Relaxed crystal structures

V3Mo3Si2 (R32), relaxed in r2SCAN:
{"group": "R32", "cell": {"a": 6.754, "c": 8.269}, "sites": [["V", "9d", 0.2514, 0, 0], ["Mo", "9e", 0.7507, 0, 0.5], ["Si", "6c", 0, 0, 0.2431]]}

Nb3Mo3Os2 (R32), relaxed in r2SCAN:
{"group": "R32", "cell": {"a": 7.146, "c": 8.778}, "sites": [["Nb", "9d", 0.2504, 0, 0], ["Mo", "9e", 0.7498, 0, 0.5], ["Os", "6c", 0, 0, 0.2504]]}

Ti3Mo3Os2 (R32), relaxed in r2SCAN:
{"group": "R32", "cell": {"a": 7.018, "c": 8.622}, "sites": [["Ti", "9d", 0.2458, 0, 0], ["Mo", "9e", 0.7437, 0, 0.5], ["Os", "6c", 0, 0, 0.2545]]}

Nb3Mo3Re2 (R32), relaxed in r2SCAN:
{"group": "R32", "cell": {"a": 7.185, "c": 8.802}, "sites": [["Nb", "9d", 0.2489, 0, 0], ["Mo", "9e", 0.7469, 0, 0.5], ["Re", "6c", 0, 0, 0.2547]]}

Nb3Mo2Re3 (R32), relaxed in r2SCAN:
{"group": "R32", "cell": {"a": 7.167, "c": 8.809}, "sites": [["Nb", "9d", 0.2481, 0, 0], ["Re", "9e", 0.7427, 0, 0.5], ["Mo", "6c", 0, 0, 0.2583]]}

Nb3Mo3Ir2 (R32), relaxed in r2SCAN:
{"group": "R32", "cell": {"a": 7.135, "c": 8.805}, "sites": [["Nb", "9d", 0.2542, 0, 0], ["Mo", "9e", 0.7568, 0, 0.5], ["Ir", "6c", 0, 0, 0.2426]]}

Hf3Mo3Ir2 (R32), relaxed in r2SCAN:
{"group": "R32", "cell": {"a": 7.261, "c": 8.969}, "sites": [["Hf", "9d", 0.2518, 0, 0], ["Mo", "9e", 0.7498, 0, 0.5], ["Ir", "6c", 0, 0, 0.2497]]}

Mo3Re3Si2 (R32), relaxed in r2SCAN:
{"group": "R32", "cell": {"a": 6.871, "c": 8.413}, "sites": [["Re", "9d", 0.2518, 0, 0], ["Mo", "9e", 0.751, 0, 0.5], ["Si", "6c", 0, 0, 0.2465]]}

Nb3Mo3Si2 (R32), relaxed in r2SCAN:
{"group": "R32", "cell": {"a": 7.048, "c": 8.645}, "sites": [["Nb", "9d", 0.2517, 0, 0], ["Mo", "9e", 0.7513, 0, 0.5], ["Si", "6c", 0, 0, 0.2498]]}
